Relaxed structures from a DFT study of C on P's site at the intrinsic stacking fault on (111) in GaP (F-43m)

They can include metastable forms and reference structures, such as a clean host or a free molecule. Learned potentials proposed many of the starting structures, and made any amorphous part.

A guest at one site (CGa96P95, charge -1), relaxed in r2SCAN:
192
Lattice="11.5654 -6.6773 0 0 13.3546 0 0 0 25.2159" pbc="T T T"
P 0 0 2.349
P 7.711 0 2.344
P 3.856 6.677 2.344
P 5.79 -3.343 2.353
P 9.64 -3.339 2.351
P 3.855 -0.001 2.351
P 1.927 3.338 2.351
P 5.776 3.334 2.353
P 9.638 3.34 2.351
P 0 6.685 2.353
P 7.712 6.676 2.351
P 1.928 10.017 2.351
Ga 1.926 -1.112 3.148
Ga 5.785 -1.114 3.139
Ga 9.639 -1.111 3.139
Ga 0 2.224 3.148
Ga 7.709 2.225 3.139
Ga 1.928 5.566 3.139
Ga 5.782 5.563 3.139
Ga 9.64 5.565 3.148
Ga 3.858 8.902 3.139
Ga 7.718 -4.456 3.156
Ga 3.848 2.221 3.155
Ga 0.001 8.912 3.156
P 7.727 -4.461 5.519
P 1.925 -1.112 5.507
P 5.786 -1.116 5.497
P 9.639 -1.11 5.497
P 0.001 2.222 5.507
P 3.839 2.216 5.519
P 7.707 2.225 5.497
P 1.927 5.567 5.497
P 5.781 5.562 5.497
P 9.641 5.566 5.508
P 0.001 8.922 5.519
P 3.859 8.902 5.497
Ga 9.659 -5.576 6.338
Ga 3.856 -2.226 6.29
Ga 7.715 -2.228 6.292
Ga 1.908 1.101 6.338
Ga 5.78 1.11 6.292
Ga 9.638 1.117 6.292
Ga 3.852 4.449 6.292
Ga 0.001 4.452 6.29
Ga 7.711 4.451 6.29
Ga 1.928 7.794 6.292
Ga 5.787 7.788 6.292
Ga 0.001 11.152 6.338
P 3.855 -2.226 8.641
P 7.717 -2.227 8.647
P 5.779 1.107 8.647
P 9.636 1.118 8.647
P 0.001 4.45 8.641
P 3.849 4.45 8.647
P 7.712 4.452 8.641
P 1.93 7.796 8.647
P 5.787 7.785 8.647
P 9.682 -5.59 8.699
P 1.884 1.087 8.699
P 0.001 11.179 8.699
Ga 9.643 -3.351 9.444
Ga 5.784 -3.34 9.429
Ga 3.843 0.002 9.444
Ga 7.711 0 9.441
Ga 1.924 3.326 9.444
Ga 5.783 3.338 9.429
Ga 9.647 3.348 9.444
Ga 0.001 6.678 9.429
Ga 3.856 6.677 9.441
Ga 7.724 6.679 9.444
Ga 1.92 10.025 9.444
Ga 0.001 0 9.769
P 9.67 -3.405 11.807
P 5.793 -3.345 11.798
C 0.001 -0.001 11.806
P 3.783 0.004 11.807
P 7.711 -0.001 11.81
P 1.896 3.273 11.807
P 5.774 3.332 11.798
P 9.678 3.398 11.807
P 0.001 6.687 11.798
P 3.856 6.676 11.81
P 7.783 6.682 11.807
P 1.888 10.075 11.807
Ga 9.908 -5.721 12.484
Ga 1.659 0.957 12.485
Ga 0 11.439 12.484
Ga 7.744 -2.257 12.581
Ga 3.854 -2.226 12.567
Ga 5.74 1.099 12.581
Ga 9.648 1.156 12.581
Ga 0 4.449 12.567
Ga 3.822 4.42 12.581
Ga 7.712 4.452 12.567
Ga 1.918 7.833 12.581
Ga 5.826 7.776 12.581
P 9.673 -5.585 14.902
P 3.859 -2.228 14.947
P 1.893 1.092 14.902
P 7.707 4.449 14.947
P 0.001 4.455 14.947
P 0 11.169 14.903
P 7.72 -2.233 14.956
P 5.773 1.108 14.957
P 9.64 1.123 14.957
P 3.847 4.445 14.956
P 1.927 7.801 14.957
P 5.793 7.785 14.957
Ga 9.65 -3.367 15.716
Ga 5.785 -3.34 15.737
Ga 3.826 0.004 15.716
Ga 7.711 0 15.734
Ga 1.917 3.311 15.716
Ga 5.782 3.337 15.737
Ga 9.657 3.362 15.716
Ga 0.001 6.679 15.737
Ga 3.856 6.677 15.733
Ga 7.741 6.681 15.716
Ga 1.91 10.039 15.716
Ga 0.001 0 15.777
P 5.784 -3.339 18.103
P 9.641 -3.346 18.091
P 0 0 18.132
P 3.848 0.001 18.091
P 7.711 0 18.101
P 1.925 3.331 18.091
P 5.782 3.338 18.103
P 9.643 3.345 18.091
P 0 6.678 18.103
P 3.855 6.677 18.101
P 7.718 6.678 18.091
P 1.923 10.022 18.091
Ga 7.714 -4.454 18.885
Ga 1.93 -1.114 18.898
Ga 5.778 -1.11 18.882
Ga 9.639 -1.119 18.882
Ga 0 2.227 18.898
Ga 3.852 2.223 18.885
Ga 7.716 2.229 18.882
Ga 1.928 5.558 18.882
Ga 5.789 5.567 18.882
Ga 9.637 5.563 18.898
Ga 0 8.907 18.885
Ga 3.85 8.906 18.882
P 7.711 -4.452 21.253
P 1.93 -1.115 21.264
P 5.781 -1.113 21.252
P 9.638 -1.115 21.252
P 0 2.229 21.263
P 3.854 2.225 21.253
P 7.712 2.227 21.252
P 1.927 5.563 21.252
P 5.784 5.565 21.252
P 9.635 5.563 21.264
P 0 8.904 21.253
P 3.854 8.904 21.252
Ga 9.638 -5.564 22.048
Ga 3.858 -2.227 22.05
Ga 7.71 -2.226 22.042
Ga 1.928 1.113 22.048
Ga 5.783 1.113 22.042
Ga 9.638 1.112 22.042
Ga 0 4.454 22.05
Ga 3.856 4.451 22.042
Ga 1.928 7.79 22.042
Ga 5.783 7.79 22.042
Ga 0 11.128 22.048
Ga 7.708 4.45 22.05
P 9.638 -5.564 24.412
P 3.858 -2.228 24.415
P 7.711 -2.226 24.408
P 1.928 1.113 24.412
P 5.782 1.112 24.408
P 9.638 1.114 24.408
P 7.708 4.45 24.415
P 0 4.455 24.415
P 3.855 4.451 24.408
P 1.928 7.791 24.408
P 5.784 7.79 24.408
P 0 11.128 24.412
Ga 5.787 -3.341 25.206
Ga 9.638 -3.338 25.204
Ga 0 0 25.204
Ga 3.856 0 25.204
Ga 7.711 0 25.198
Ga 1.928 3.339 25.204
Ga 5.779 3.336 25.206
Ga 9.638 3.338 25.204
Ga 0 6.682 25.206
Ga 3.856 6.677 25.198
Ga 7.71 6.677 25.204
Ga 1.928 10.016 25.204

A guest at one site (CGa96P95, charge -1), relaxed in r2SCAN:
192
Lattice="11.5654 -6.6773 0 0 13.3546 0 0 0 25.2159" pbc="T T T"
P 5.784 -3.339 2.344
P 9.637 -3.338 2.339
P 0 0 2.342
P 3.856 0 2.342
P 7.711 -0.001 2.344
P 1.928 3.339 2.342
P 5.784 3.339 2.339
P 9.637 3.339 2.344
P 0.001 6.679 2.344
P 3.855 6.679 2.344
P 7.71 6.677 2.344
P 1.928 10.015 2.339
Ga 7.712 -4.452 3.136
Ga 1.928 -1.114 3.133
Ga 5.783 -1.113 3.135
Ga 9.64 -1.114 3.136
Ga -0.001 2.227 3.133
Ga 3.856 2.227 3.134
Ga 7.709 2.225 3.136
Ga 1.928 5.565 3.135
Ga 5.781 5.564 3.136
Ga 9.638 5.565 3.135
Ga 0 8.905 3.136
Ga 3.855 8.905 3.136
P 7.714 -4.453 5.499
P 1.928 -1.112 5.496
P 5.783 -1.113 5.497
P 9.642 -1.115 5.499
P 0.001 2.226 5.496
P 3.855 2.226 5.496
P 7.707 2.224 5.499
P 1.928 5.564 5.497
P 5.779 5.563 5.499
P 9.638 5.565 5.497
P 0 8.908 5.499
P 3.856 8.908 5.499
Ga 9.643 -5.567 6.298
Ga 3.855 -2.22 6.298
Ga 7.711 -2.226 6.289
Ga 1.928 1.113 6.29
Ga 5.778 1.111 6.298
Ga 9.638 1.113 6.289
Ga 0.005 4.449 6.298
Ga 3.851 4.449 6.298
Ga 7.71 4.452 6.289
Ga 1.928 7.791 6.289
Ga 5.783 7.79 6.289
Ga 0.001 11.135 6.298
P 7.71 -2.225 8.645
P 1.928 1.113 8.646
P 9.639 1.113 8.646
P 7.712 4.452 8.645
P 1.928 7.789 8.645
P 5.783 7.79 8.646
P 9.65 -5.568 8.658
P 3.853 -2.214 8.658
P 5.772 1.109 8.658
P 0.01 4.444 8.658
P 3.846 4.443 8.658
P 0.003 11.141 8.658
Ga 5.78 -3.336 9.444
Ga 9.638 -3.338 9.444
Ga 7.707 0.002 9.444
Ga 5.784 3.339 9.444
Ga 9.642 3.341 9.444
Ga 0.001 6.673 9.444
Ga 3.856 6.673 9.444
Ga 7.715 6.68 9.444
Ga 1.928 10.015 9.444
Ga 0.02 0.011 9.489
Ga 3.837 0.011 9.489
Ga 1.928 3.317 9.489
P 5.778 -3.337 11.811
P 9.639 -3.339 11.807
P 7.706 0.003 11.811
P 5.782 3.338 11.807
P 9.643 3.341 11.811
P 0 6.672 11.811
P 3.856 6.672 11.811
P 7.715 6.68 11.811
P 1.928 10.017 11.807
P 0.043 0.024 11.861
P 3.813 0.024 11.861
P 1.928 3.289 11.861
Ga 9.65 -5.567 12.611
Ga 3.851 -2.214 12.611
Ga 7.711 -2.226 12.6
Ga 5.771 1.11 12.611
Ga 9.638 1.113 12.604
Ga 0.008 4.442 12.611
Ga 3.847 4.442 12.611
Ga 7.71 4.451 12.6
Ga 1.928 7.79 12.6
Ga 5.783 7.79 12.604
Ga 0.005 11.14 12.611
Ga 1.928 1.113 12.926
P 9.71 -5.569 14.974
P 3.823 -2.162 14.974
P 7.702 -2.221 14.968
C 1.928 1.113 14.965
P 5.711 1.108 14.974
P 9.638 1.113 14.973
P 0.04 4.391 14.974
P 3.816 4.391 14.974
P 7.719 4.456 14.968
P 1.928 7.78 14.968
P 5.783 7.79 14.973
P 0.033 11.193 14.974
Ga 0.27 0.155 15.641
Ga 3.586 0.155 15.641
Ga 1.928 3.028 15.641
Ga 5.749 -3.31 15.74
Ga 9.641 -3.34 15.734
Ga 7.669 0.015 15.741
Ga 5.78 3.337 15.734
Ga 9.673 3.367 15.74
Ga 0.008 6.633 15.741
Ga 3.848 6.633 15.741
Ga 7.753 6.693 15.741
Ga 1.928 10.019 15.734
P 0.03 0.017 18.043
P 3.824 0.017 18.043
P 1.928 3.303 18.043
P 5.776 -3.335 18.103
P 9.644 -3.342 18.104
P 7.704 0.003 18.104
P 5.777 3.335 18.104
P 9.644 3.342 18.103
P 0 6.669 18.104
P 3.855 6.669 18.104
P 7.717 6.681 18.104
P 1.928 10.023 18.104
Ga 5.75 -1.094 18.85
Ga 1.928 5.526 18.85
Ga 9.671 5.583 18.85
Ga 7.711 -4.445 18.883
Ga 1.928 -1.094 18.883
Ga 9.633 -1.117 18.883
Ga 0.017 2.216 18.883
Ga 3.838 2.216 18.884
Ga 7.709 2.232 18.883
Ga 5.788 5.56 18.883
Ga 0.006 8.901 18.883
Ga 3.849 8.901 18.883
P 5.772 -1.107 21.23
P 1.927 5.552 21.23
P 9.649 5.571 21.23
P 7.709 -4.45 21.251
P 1.927 -1.112 21.252
P 9.635 -1.113 21.251
P 0.001 2.225 21.252
P 3.854 2.225 21.252
P 7.712 2.227 21.251
P 5.785 5.565 21.251
P 0.001 8.901 21.251
P 3.854 8.901 21.251
Ga 9.64 -5.564 22.035
Ga 3.854 -2.224 22.035
Ga 7.701 -2.22 22.028
Ga 1.928 1.113 22.041
Ga 5.781 1.113 22.035
Ga 9.638 1.113 22.038
Ga 0.001 4.45 22.035
Ga 3.854 4.45 22.035
Ga 7.72 4.457 22.027
Ga 1.928 7.779 22.028
Ga 5.783 7.79 22.038
Ga 0.001 11.13 22.035
P 9.637 -5.565 24.403
P 3.856 -2.226 24.403
P 7.706 -2.224 24.398
P 1.928 1.113 24.407
P 5.783 1.112 24.403
P 9.638 1.113 24.405
P 0 4.453 24.403
P 3.855 4.452 24.403
P 7.714 4.454 24.398
P 1.928 7.786 24.398
P 5.783 7.79 24.405
P -0.001 11.129 24.403
Ga 5.783 -3.338 25.195
Ga 9.636 -3.337 25.188
Ga 0 0 25.194
Ga 3.856 0 25.194
Ga 7.71 0 25.195
Ga 1.928 3.339 25.194
Ga 5.785 3.34 25.188
Ga 9.638 3.339 25.195
Ga 0 6.677 25.195
Ga 3.855 6.677 25.195
Ga 7.711 6.677 25.195
Ga 1.928 10.014 25.188

A guest at one site (CGa96P95, charge -1), relaxed in r2SCAN:
192
Lattice="11.5654 -6.6773 0 0 13.3546 0 0 0 25.2159" pbc="T T T"
Ga 9.645 -3.343 0.008
Ga 0.002 0.001 0
Ga 3.853 0.001 0
Ga 1.927 3.337 0
Ga 5.775 3.335 0.008
Ga 1.927 10.025 0.008
P 5.785 -3.338 2.351
P 9.654 -3.348 2.371
P 0.003 0.002 2.359
P 3.852 0.002 2.359
P 7.711 -0.002 2.351
P 1.928 3.335 2.359
P 5.767 3.33 2.371
P 9.636 3.339 2.351
P 0.001 6.679 2.351
P 3.854 6.679 2.351
P 7.71 6.676 2.351
P 1.928 10.034 2.371
Ga 7.713 -4.452 3.145
Ga 5.781 -1.112 3.146
Ga 9.64 -1.114 3.145
Ga 7.708 2.225 3.145
Ga 1.928 5.562 3.146
Ga 5.781 5.563 3.145
Ga 9.64 5.566 3.146
Ga 0.001 8.906 3.145
Ga 3.855 8.906 3.145
Ga 1.928 -1.089 3.189
Ga 0.02 2.214 3.189
Ga 3.835 2.214 3.189
P 7.712 -4.452 5.5
P 5.774 -1.107 5.5
P 9.639 -1.114 5.5
P 7.709 2.225 5.5
P 1.928 5.553 5.5
P 5.782 5.564 5.5
P 9.648 5.57 5.5
P 0 8.905 5.5
P 3.855 8.904 5.5
P 1.928 -1.06 5.551
P 0.046 2.2 5.551
P 3.81 2.2 5.551
Ga 9.651 -5.55 6.292
Ga 7.702 -2.221 6.277
Ga 11.56 -2.243 6.292
Ga 5.771 1.127 6.292
Ga 9.638 1.113 6.288
Ga 3.862 4.434 6.292
Ga 7.719 4.457 6.277
Ga 1.928 7.78 6.277
Ga 5.783 7.79 6.288
Ga 0.019 11.133 6.292
Ga 3.837 11.133 6.292
Ga 1.928 1.113 6.613
P 9.71 -5.572 8.643
P 3.827 -2.16 8.643
P 7.703 -2.221 8.634
C 1.928 1.113 8.641
P 5.712 1.105 8.643
P 9.639 1.113 8.646
P 0.043 4.394 8.643
P 3.813 4.393 8.643
P 7.719 4.456 8.634
P 1.928 7.781 8.634
P 5.784 7.79 8.646
P 0.03 11.195 8.643
Ga 0.269 0.155 9.317
Ga 3.588 0.155 9.318
Ga 1.928 3.029 9.317
Ga 5.752 -3.308 9.415
Ga 9.643 -3.341 9.399
Ga 7.669 0.012 9.415
Ga 5.779 3.336 9.398
Ga 9.67 3.369 9.415
Ga 0.011 6.635 9.415
Ga 3.846 6.635 9.415
Ga 7.753 6.689 9.415
Ga 1.928 10.021 9.399
P 0.036 0.02 11.737
P 3.821 0.02 11.737
P 1.928 3.298 11.737
P 5.776 -3.333 11.791
P 9.636 -3.337 11.781
P 7.702 0.004 11.791
P 5.786 3.34 11.781
P 9.646 3.345 11.791
P 0.002 6.668 11.791
P 3.854 6.668 11.791
P 7.72 6.681 11.791
P 1.928 10.013 11.781
Ga 9.667 -5.569 12.555
Ga 3.846 -2.198 12.555
Ga 7.71 -2.226 12.576
Ga 1.928 1.113 12.616
Ga 5.754 1.108 12.555
Ga 9.638 1.113 12.574
Ga 0.019 4.429 12.555
Ga 3.837 4.429 12.555
Ga 7.711 4.452 12.576
Ga 1.928 7.79 12.576
Ga 5.783 7.79 12.574
Ga 0.011 11.156 12.555
P 9.645 -5.567 14.942
P 3.855 -2.218 14.942
P 5.776 1.11 14.942
P 0.007 4.447 14.942
P 3.849 4.447 14.942
P 0.001 11.137 14.942
P 7.712 -2.226 14.954
P 1.928 1.113 14.984
P 9.638 1.113 14.954
P 7.709 4.451 14.954
P 1.928 7.793 14.954
P 5.783 7.791 14.954
Ga 5.779 -3.335 15.738
Ga 9.644 -3.342 15.735
Ga 7.706 0.002 15.738
Ga 5.777 3.336 15.735
Ga 9.642 3.342 15.738
Ga 0.002 6.673 15.738
Ga 3.855 6.673 15.738
Ga 7.715 6.679 15.738
Ga 1.928 10.023 15.735
Ga -0.001 0 15.753
Ga 3.857 -0.001 15.753
Ga 1.928 3.341 15.753
P 5.782 -3.337 18.105
P 9.639 -3.339 18.103
P 3.858 -0.001 18.116
P 7.709 0 18.106
P 1.928 3.342 18.117
P 5.781 3.338 18.103
P 9.639 3.34 18.106
P 0 6.676 18.106
P 3.855 6.676 18.106
P 7.711 6.678 18.106
P 11.563 6.676 18.116
P 1.928 10.018 18.103
Ga 7.711 -4.451 18.894
Ga 1.928 -1.113 18.9
Ga 5.785 -1.114 18.903
Ga 9.638 -1.113 18.894
Ga -0.001 2.227 18.9
Ga 3.856 2.227 18.9
Ga 7.71 2.227 18.894
Ga 1.928 5.567 18.903
Ga 5.783 5.564 18.894
Ga 9.636 5.563 18.903
Ga 0.001 8.904 18.894
Ga 3.854 8.904 18.894
P 7.711 -4.451 21.26
P 1.927 -1.113 21.265
P 5.785 -1.114 21.268
P 9.638 -1.113 21.26
P -0.001 2.226 21.264
P 3.855 2.226 21.265
P 7.709 2.226 21.26
P 1.927 5.568 21.268
P 5.782 5.564 21.26
P 9.635 5.563 21.268
P 0 8.904 21.26
P 3.854 8.904 21.26
Ga 9.637 -5.564 22.057
Ga 3.855 -2.226 22.057
Ga 7.714 -2.228 22.059
Ga 1.927 1.113 22.055
Ga 5.783 1.113 22.057
Ga 9.638 1.113 22.051
Ga 7.706 4.45 22.059
Ga 0 4.452 22.057
Ga 3.855 4.452 22.057
Ga 1.927 7.795 22.059
Ga 5.782 7.791 22.051
Ga 0 11.129 22.057
P 9.639 -5.565 24.419
P 3.855 -2.224 24.419
P 7.716 -2.229 24.422
P 1.927 1.113 24.417
P 5.781 1.112 24.419
P 9.638 1.113 24.413
P 7.704 4.448 24.422
P 0.001 4.451 24.419
P 3.854 4.451 24.419
P 1.927 7.798 24.422
P 5.782 7.79 24.413
P -0.001 11.13 24.419
Ga 5.784 -3.338 25.209
Ga 7.711 -0.001 25.209
Ga 9.636 3.339 25.209
Ga 0 6.679 25.209
Ga 3.854 6.679 25.209
Ga 7.709 6.676 25.209

A guest at one site (CGa96P95, charge -1), relaxed in r2SCAN:
192
Lattice="11.5654 -6.6773 0 0 13.3546 0 0 0 25.2159" pbc="T T T"
P 5.779 -3.336 2.33
P 9.638 -3.338 2.334
P 0 0 2.339
P 3.856 0 2.335
P 7.711 0 2.338
P 1.928 3.34 2.335
P 5.787 3.341 2.33
P 9.637 3.339 2.334
P 0 6.673 2.33
P 3.856 6.677 2.338
P 7.71 6.677 2.335
P 1.929 10.016 2.335
Ga 7.709 -4.45 3.12
Ga 1.929 -1.113 3.126
Ga 5.783 -1.113 3.127
Ga 9.639 -1.113 3.127
Ga 0.001 2.227 3.126
Ga 3.858 2.227 3.12
Ga 7.711 2.227 3.127
Ga 1.928 5.564 3.127
Ga 5.784 5.564 3.127
Ga 9.638 5.564 3.126
Ga 0.001 8.901 3.12
Ga 3.856 8.904 3.127
P 7.71 -4.451 5.486
P 1.928 -1.113 5.491
P 5.783 -1.114 5.493
P 9.639 -1.112 5.493
P 0 2.227 5.491
P 3.856 2.226 5.487
P 7.71 2.227 5.493
P 1.927 5.565 5.493
P 5.783 5.564 5.493
P 9.638 5.564 5.491
P 0 8.902 5.486
P 3.856 8.904 5.493
Ga 9.637 -5.564 6.281
Ga 3.855 -2.225 6.287
Ga 7.712 -2.226 6.284
Ga 1.929 1.114 6.281
Ga 5.782 1.113 6.284
Ga 9.639 1.115 6.284
Ga 0 4.451 6.287
Ga 3.854 4.451 6.284
Ga 7.712 4.452 6.287
Ga 1.928 7.792 6.284
Ga 5.785 7.79 6.284
Ga 0 11.128 6.281
P 9.639 -5.565 8.642
P 3.853 -2.224 8.649
P 7.713 -2.228 8.645
P 1.927 1.113 8.642
P 5.78 1.112 8.645
P 9.639 1.116 8.645
P 0 4.449 8.649
P 3.853 4.45 8.645
P 7.713 4.453 8.649
P 1.927 7.793 8.645
P 5.786 7.789 8.645
P 0 11.13 8.642
Ga 5.782 -3.338 9.442
Ga 0.001 0 9.442
Ga 7.711 0 9.44
Ga 5.784 3.339 9.442
Ga 0.001 6.677 9.442
Ga 3.856 6.677 9.44
Ga 9.639 -3.343 9.451
Ga 3.851 0.002 9.451
Ga 1.928 3.334 9.451
Ga 9.642 3.342 9.451
Ga 7.715 6.68 9.451
Ga 1.924 10.019 9.451
P 9.64 -3.351 11.823
P 5.782 -3.338 11.81
P 0 0 11.809
P 3.845 0.004 11.823
P 7.711 0 11.809
P 1.927 3.327 11.823
P 5.784 3.339 11.81
P 9.648 3.346 11.823
P 0.001 6.675 11.81
P 3.856 6.677 11.809
P 7.722 6.682 11.823
P 1.919 10.023 11.823
Ga 3.854 -2.225 12.616
Ga 7.712 -2.228 12.61
Ga 5.781 1.112 12.61
Ga 9.639 1.115 12.61
Ga 0 4.449 12.616
Ga 3.854 4.45 12.61
Ga 7.712 4.452 12.616
Ga 1.927 7.792 12.61
Ga 5.785 7.789 12.61
Ga 9.657 -5.575 12.653
Ga 1.909 1.102 12.653
Ga 0 11.15 12.653
P 9.683 -5.591 15.025
P 3.846 -2.221 14.98
P 7.711 -2.228 14.976
P 1.884 1.087 15.025
P 5.782 1.114 14.976
P 9.64 1.113 14.976
P 0.001 4.44 14.98
P 3.856 4.45 14.976
P 7.721 4.457 14.98
P 1.927 7.79 14.976
P 5.785 7.791 14.976
P 0.001 11.179 15.025
Ga 9.632 -3.357 15.772
Ga 5.775 -3.334 15.76
Ga 3.844 0.014 15.772
Ga 7.711 0 15.765
Ga 1.936 3.321 15.772
Ga 5.792 3.343 15.76
Ga 9.657 3.341 15.772
Ga 0.001 6.667 15.76
Ga 3.856 6.677 15.765
Ga 7.723 6.692 15.772
Ga 1.91 10.018 15.772
Ga 0.001 -0.001 16.084
P 9.68 -3.398 18.123
P 5.776 -3.335 18.117
C 0.001 -0.001 18.113
P 3.785 -0.007 18.123
P 7.711 -0.001 18.122
P 1.887 3.28 18.123
P 5.791 3.342 18.117
P 9.669 3.403 18.122
P 0.001 6.668 18.117
P 3.856 6.677 18.122
P 7.782 6.67 18.122
P 1.898 10.08 18.123
Ga 1.66 -0.959 18.786
Ga 0.001 1.915 18.786
Ga 9.907 5.718 18.786
Ga 7.716 -4.455 18.879
Ga 9.647 -1.156 18.887
Ga 5.743 -1.099 18.887
Ga 3.851 2.222 18.879
Ga 7.744 2.254 18.887
Ga 1.92 5.521 18.887
Ga 5.825 5.578 18.887
Ga 0.001 8.908 18.879
Ga 3.823 8.931 18.887
P 1.898 -1.096 21.19
P 0.001 2.19 21.19
P 9.669 5.581 21.19
P 7.717 -4.456 21.251
P 5.777 -1.11 21.251
P 9.638 -1.121 21.251
P 3.85 2.222 21.251
P 7.717 2.229 21.251
P 1.928 5.557 21.251
P 5.79 5.568 21.251
P 0.001 8.909 21.251
P 3.85 8.906 21.252
Ga 9.656 -5.575 22.031
Ga 3.823 -2.207 21.998
Ga 7.706 -2.231 22.031
Ga 1.912 1.103 22.031
Ga 5.782 1.119 22.031
Ga 9.645 1.11 22.031
Ga 0.001 4.413 21.998
Ga 3.861 4.447 22.031
Ga 7.744 4.47 21.997
Ga 1.922 7.788 22.031
Ga 5.785 7.796 22.031
Ga 0.001 11.148 22.031
P 9.639 -5.565 24.4
P 3.845 -2.22 24.377
P 7.709 -2.226 24.399
P 1.927 1.112 24.4
P 5.785 1.114 24.399
P 9.639 1.11 24.399
P 0.001 4.439 24.377
P 3.858 4.452 24.399
P 7.722 4.458 24.377
P 1.927 7.788 24.399
P 5.782 7.792 24.399
P 0.001 11.13 24.4
Ga 5.774 -3.333 25.175
Ga 9.639 -3.341 25.183
Ga 0.001 0 25.189
Ga 3.854 0 25.183
Ga 7.711 0 25.187
Ga 1.928 3.337 25.183
Ga 5.793 3.344 25.175
Ga 9.64 3.34 25.183
Ga 0.001 6.666 25.175
Ga 3.856 6.677 25.187
Ga 7.713 6.677 25.183
Ga 1.927 10.017 25.183
